Relaxed structures from a DFT study of Ni(acac)2 adsorbed on Al/Ni-terminated NiAl(110) precovered with 1.2 acac per nm²

They can include metastable forms and reference structures, such as a clean host or a free molecule. Learned potentials proposed many of the starting structures, and made any amorphous part.

A slab (Al56C20H28Ni57O8), relaxed in rev-vdW-DF2 with the first 56 atoms held:
169
Lattice="14.112 0 0 -4.704 11.6418 0 0 0 32.5" pbc="T T F"
Ni 0 0 6
Ni 7.056 0 6
Al 4.704 0.832 6
Al 11.76 0.832 6
Ni 2.352 1.663 6
Ni 9.408 1.663 6
Al 0 2.495 6
Al 7.056 2.495 6
Ni 4.704 3.326 6
Ni 11.76 3.326 6
Al 2.352 4.158 6
Al 9.408 4.158 6
Ni 0 4.989 6
Ni 7.056 4.989 6
Al -2.352 5.821 6
Al 4.704 5.821 6
Ni 2.352 6.652 6
Ni 9.408 6.652 6
Al 0 7.484 6
Al 7.056 7.484 6
Ni -2.352 8.316 6
Ni 4.704 8.316 6
Al 2.352 9.147 6
Al 9.408 9.147 6
Ni 0 9.979 6
Ni 7.056 9.979 6
Al -2.352 10.81 6
Al 4.704 10.81 6
Ni 3.528 0 8.037
Ni 10.584 0 8.037
Al 1.176 0.832 8.037
Al 8.232 0.832 8.037
Ni 5.88 1.663 8.037
Ni 12.936 1.663 8.037
Al 3.528 2.495 8.037
Al 10.584 2.495 8.037
Ni 1.176 3.326 8.037
Ni 8.232 3.326 8.037
Al -1.176 4.158 8.037
Al 5.88 4.158 8.037
Ni 3.528 4.989 8.037
Ni 10.584 4.989 8.037
Al 1.176 5.821 8.037
Al 8.232 5.821 8.037
Ni -1.176 6.652 8.037
Ni 5.88 6.652 8.037
Al 3.528 7.484 8.037
Al 10.584 7.484 8.037
Ni 1.176 8.316 8.037
Ni 8.232 8.316 8.037
Al -1.176 9.147 8.037
Al 5.88 9.147 8.037
Ni -3.528 9.979 8.037
Ni 3.528 9.979 8.037
Al 1.176 10.81 8.037
Al 8.232 10.81 8.037
Ni 9.413 1.664 10.04
Al 7.074 2.506 10.041
Ni 4.701 3.329 10.049
Ni 11.752 3.324 10.036
Ni -0.008 4.992 10.015
Ni 7.06 4.991 10.041
Ni 2.362 6.65 10.02
Ni 9.401 6.645 10.037
Ni 4.711 8.315 10.039
Al 9.388 9.132 10.038
Ni 7.049 9.973 10.038
Ni 0.006 0.009 10.08
Al 4.716 0.842 10.053
Al 11.753 0.823 10.056
Ni 2.347 1.673 10.121
Al -0.006 2.492 10.063
Al 2.358 4.163 10.058
Al 9.408 4.157 10.072
Al 4.714 5.826 10.062
Al 11.75 5.812 10.058
Al -0.002 7.479 10.062
Al 7.055 7.48 10.073
Ni -2.344 8.312 10.065
Al 2.359 9.149 10.062
Ni 0.007 9.973 10.135
Al -2.362 10.8 10.051
Al 4.71 10.815 10.059
Ni 2.349 11.636 10.069
Ni 3.529 0.001 11.892
Ni 5.917 1.695 11.929
Ni 1.18 3.34 11.939
Ni 1.184 8.301 11.946
Ni -3.568 9.94 11.92
Ni 12.909 1.655 11.961
Ni 8.23 3.324 11.994
Ni 3.534 5.005 11.964
Ni 10.589 4.978 11.995
Ni -1.183 6.625 11.958
Ni 5.877 6.654 11.999
Ni 8.236 8.31 11.993
Ni 3.548 9.98 11.966
Ni 5.882 11.639 11.993
Al 8.253 0.838 12.178
Al 10.583 2.492 12.197
Al -1.165 4.145 12.189
Al 5.891 4.169 12.177
Al 1.175 5.819 12.186
Al 8.233 5.817 12.195
Al 3.523 7.489 12.191
Al 10.57 7.458 12.173
Al 5.882 9.143 12.197
Al 8.211 10.792 12.172
Al 1.165 0.81 12.354
Al 3.56 2.506 12.395
Al -1.194 9.119 12.374
Al 1.205 10.819 12.375
O 1.111 0.749 14.187
O 3.426 2.403 14.227
O -1.239 9.243 14.192
O 1.05 10.892 14.191
H 6.029 1.681 15.213
H 3.541 4.876 15.25
C 0.871 1.362 15.292
C 2.877 2.869 15.294
H -3.607 9.648 15.274
C -1.502 9.886 15.274
C 0.515 11.367 15.258
H 12.87 1.319 15.366
C 1.685 2.367 15.836
C -0.694 10.904 15.798
C 5.975 0.836 15.923
C 3.583 4.019 15.947
C 13.716 0.965 15.986
C -2.766 9.481 15.971
H 8.93 11.51 16.019
H 7.011 0.515 16.108
H 4.649 3.781 16.08
H -2.741 8.4 16.177
H -1.032 11.374 16.722
H 1.353 2.803 16.778
H 5.509 1.166 16.86
H 3.141 4.304 16.909
H -2.935 10.034 16.903
H -0.481 1.383 16.997
H -0.799 4.601 17.852
H 0.92 4.923 18.258
C -0.086 4.763 18.67
H 12.272 2.702 18.842
H -0.363 5.685 19.204
H 11.214 0.734 19.614
C -1.059 2.625 19.596
C -0.067 3.612 19.643
H 7.709 11.167 20.165
C 11.949 0.497 20.389
C 13.021 1.549 20.492
O 0.901 3.639 20.483
H 11.439 0.394 21.357
O -0.247 1.355 21.438
Ni 1.21 2.411 21.821
O 2.681 3.452 22.186
H 5.165 4.299 22.184
C 3.554 3.229 23.098
O 1.514 1.186 23.158
C 4.663 4.246 23.16
H 4.237 5.24 23.356
H 5.397 4.006 23.937
C 2.502 1.194 23.976
C 3.522 2.151 23.99
H -2.313 10.749 24.444
H 4.316 2.058 24.727
C 2.494 0.065 24.973
H 3.403 0.052 25.584
H 1.619 0.167 25.632

A slab (Al56C20H28Ni57O8), relaxed in rev-vdW-DF2 with the first 56 atoms held:
169
Lattice="14.112 0 0 -4.704 11.6418 0 0 0 32.5" pbc="T T F"
Ni 0 0 6
Ni 7.056 0 6
Al 4.704 0.832 6
Al 11.76 0.832 6
Ni 2.352 1.663 6
Ni 9.408 1.663 6
Al 0 2.495 6
Al 7.056 2.495 6
Ni 4.704 3.326 6
Ni 11.76 3.326 6
Al 2.352 4.158 6
Al 9.408 4.158 6
Ni 0 4.989 6
Ni 7.056 4.989 6
Al -2.352 5.821 6
Al 4.704 5.821 6
Ni 2.352 6.652 6
Ni 9.408 6.652 6
Al 0 7.484 6
Al 7.056 7.484 6
Ni -2.352 8.316 6
Ni 4.704 8.316 6
Al 2.352 9.147 6
Al 9.408 9.147 6
Ni 0 9.979 6
Ni 7.056 9.979 6
Al -2.352 10.81 6
Al 4.704 10.81 6
Ni 3.528 0 8.037
Ni 10.584 0 8.037
Al 1.176 0.832 8.037
Al 8.232 0.832 8.037
Ni 5.88 1.663 8.037
Ni 12.936 1.663 8.037
Al 3.528 2.495 8.037
Al 10.584 2.495 8.037
Ni 1.176 3.326 8.037
Ni 8.232 3.326 8.037
Al -1.176 4.158 8.037
Al 5.88 4.158 8.037
Ni 3.528 4.989 8.037
Ni 10.584 4.989 8.037
Al 1.176 5.821 8.037
Al 8.232 5.821 8.037
Ni -1.176 6.652 8.037
Ni 5.88 6.652 8.037
Al 3.528 7.484 8.037
Al 10.584 7.484 8.037
Ni 1.176 8.316 8.037
Ni 8.232 8.316 8.037
Al -1.176 9.147 8.037
Al 5.88 9.147 8.037
Ni -3.528 9.979 8.037
Ni 3.528 9.979 8.037
Al 1.176 10.81 8.037
Al 8.232 10.81 8.037
Al 4.704 0.833 10.046
Al 0.013 2.511 10.04
Ni 4.702 3.329 10.03
Ni 0.009 5.001 10.028
Ni 7.052 4.996 10.028
Ni 2.352 6.653 10.047
Ni 9.408 6.652 10.028
Ni -2.347 8.307 10.023
Ni 4.694 8.304 10.025
Ni 0.001 9.978 10.028
Ni 7.071 9.973 10.044
Al 4.69 10.796 10.044
Ni 0.009 0.002 10.14
Ni 7.069 0.009 10.083
Al 11.76 0.833 10.055
Ni 2.339 1.655 10.079
Ni 9.399 1.66 10.145
Al 7.051 2.495 10.061
Ni 11.745 3.328 10.054
Al 2.361 4.163 10.06
Al 9.409 4.16 10.062
Al -2.343 5.826 10.059
Al 4.703 5.818 10.073
Al 0.002 7.488 10.073
Al 7.045 7.478 10.057
Al 2.34 9.142 10.056
Al 9.405 9.146 10.061
Al -2.347 10.812 10.06
Ni 12.963 1.691 11.909
Ni -3.523 9.972 11.941
Ni 5.86 11.624 11.905
Ni 3.543 0.012 11.96
Ni 5.864 1.661 11.963
Ni 1.18 3.339 11.963
Ni 8.223 3.335 11.95
Ni 3.525 4.996 11.996
Ni 10.592 5.009 11.959
Ni 5.885 6.648 11.992
Ni -1.181 6.664 11.991
Ni 1.177 8.315 11.998
Ni 8.217 8.295 11.957
Ni 3.508 9.961 11.957
Al 3.538 2.511 12.177
Al -1.157 4.175 12.168
Al 5.882 4.153 12.192
Al 1.172 5.823 12.194
Al 8.237 5.814 12.189
Al 3.53 7.485 12.192
Al 10.577 7.496 12.186
Al 5.856 9.141 12.158
Al -1.182 9.157 12.187
Al 1.156 10.802 12.177
Al 8.2 0.833 12.425
Al 1.189 0.855 12.422
Al 10.602 2.518 12.378
Al 8.198 10.81 12.373
O 8.34 0.755 14.247
O 10.659 2.384 14.198
O 8.254 10.832 14.212
O 1.185 0.763 14.258
H 3.567 0.085 15.217
C 10.964 1.708 15.247
H 13.071 1.913 15.167
H 7.987 8.336 15.159
H 3.454 9.917 15.207
C 1.456 0.042 15.288
C 8.926 0.247 15.273
C 8.782 10.292 15.254
C 10.161 0.682 15.772
C -4.093 10.68 15.788
C 2.771 0.325 15.947
C 12.261 2.072 15.901
C 7.999 9.178 15.877
C 3.501 10.751 15.931
H 6.95 9.489 16.002
H 12.261 3.146 16.147
H 2.459 11.042 16.137
H 2.859 1.402 16.156
H 10.527 0.189 16.672
H -3.759 10.155 16.682
H 12.462 1.482 16.804
H 8.416 8.839 16.834
H 3.986 10.412 16.854
H -1.78 11.388 16.865
H -2.227 9.205 18.643
H 6.759 6.009 19.163
H -3.189 10.527 19.331
C -2.324 9.872 19.513
H -1.416 10.479 19.601
H 5.945 7.354 19.975
C 6.309 6.325 20.116
H 5.463 5.67 20.353
O 10.432 8.401 20.741
C -2.569 9.041 20.746
O 8.374 7.055 20.963
C 7.358 6.308 21.197
H -0.713 9.588 21.676
C -1.623 8.999 21.776
Ni 9.832 7.271 22.064
C 7.191 5.52 22.34
H 6.287 4.92 22.437
C -1.8 8.222 22.927
O -2.821 7.484 23.164
C 8.144 5.469 23.365
O 9.246 6.123 23.375
H 0.07 8.897 23.796
C -0.75 8.201 24.007
H -0.344 7.182 24.098
H 8.144 3.526 24.272
C 7.927 4.568 24.554
H 6.884 4.608 24.898
H -1.21 8.453 24.972
H 8.601 4.855 25.369
